Relaxed surfaces of Al2Se3 (P-3m1)

Miller indices refer to the conventional cell with roughly a = 3.7 Å, c = 9.3 Å. A slab's termination, or an adsorbate's site, needn't be the most stable one. Unless it was free, the lattice is the bulk crystal's, which may come from another functional.

A (0001) slab (4 Al and 6 Se atoms), relaxed in r2SCAN+rVV10 with the first 4 atoms held:
10
Lattice="3.6652 0 0 -1.8326 3.1742 0 0 0 29.249" pbc="T T F"
Al 0 2.116 11.711
Se 1.833 1.058 12.923
Se 0 2.116 16.326
Al 1.833 1.058 17.538
Se 0 2.116 6.96
Al 1.833 1.058 8.171
Se 0 0 9.941
Se 0 0 19.308
Al 0 2.116 21.078
Se 1.833 1.058 22.289
